Relaxed structures from a DFT study of the gas-phase reaction HfCp2Cl2 + SiH(OSiH3)3 → HfHCp2Cl + SiCl(OSiH3)3; second reactant: a molecular model of a hydride, surface modeled: silica

They can include metastable forms and fragments. Learned potentials proposed many of the starting structures.

A free molecule (10 C, 1 Cl, 11 H and 1 Hf atoms, singlet), relaxed in ωB97X-D3(BJ):
23
pbc="F F F"
Hf -0.157 0.495 -0.382
C 1.954 -0.8 -0.129
H 2.453 -0.812 0.84
C 2.193 0.129 -1.174
H 2.901 0.955 -1.145
C 1.341 -0.203 -2.254
H 1.251 0.343 -3.192
C 0.583 -1.345 -1.885
H -0.175 -1.833 -2.498
C 0.967 -1.719 -0.574
H 0.576 -2.564 -0.009
C -1.762 1.503 1.257
H -2.149 2.498 1.034
C -2.334 0.279 0.842
H -3.236 0.169 0.241
C -1.487 -0.772 1.273
H -1.66 -1.836 1.119
C -0.404 -0.189 1.994
H 0.408 -0.732 2.475
C -0.575 1.214 1.983
H 0.088 1.947 2.439
Cl -1.586 1.242 -2.16
H 0.806 2.029 -0.094

The reactants' complex (10 C, 2 Cl, 20 H, 1 Hf, 3 O and 4 Si atoms, singlet), relaxed in ωB97X-D3(BJ):
40
pbc="F F F"
Hf 1.934 0.624 1.012
C 2.26 -1.198 -0.642
H 1.633 -2.087 -0.587
C 1.989 -0.043 -1.411
H 1.094 0.125 -2.007
C 3.047 0.876 -1.214
H 3.107 1.882 -1.628
C 4 0.27 -0.353
H 4.919 0.732 0.004
C 3.516 -1.007 0.006
H 4.018 -1.722 0.657
C 0.277 -0.64 2.387
H -0.677 -0.892 1.926
C 0.56 0.552 3.113
H -0.136 1.372 3.284
C 1.906 0.5 3.528
H 2.435 1.275 4.079
C 2.476 -0.703 3.035
H 3.503 -1.033 3.189
C 1.452 -1.42 2.354
H 1.558 -2.397 1.885
Cl -0.044 1.753 0.183
Cl 3.172 2.597 1.613
Si -4.332 -2.235 -2.364
H -5.175 -2.475 -1.166
H -4.84 -1.038 -3.085
H -4.391 -3.417 -3.257
O -2.765 -2.011 -1.919
Si -1.946 -0.761 -1.275
H -0.83 -1.326 -0.502
O -1.369 0.167 -2.474
Si -1.388 1.721 -3.013
H -1.999 1.728 -4.367
H 0.006 2.215 -3.111
H -2.185 2.586 -2.112
O -2.974 0.066 -0.336
Si -3.348 1.115 0.866
H -4.786 0.919 1.179
H -3.125 2.515 0.442
H -2.553 0.813 2.082
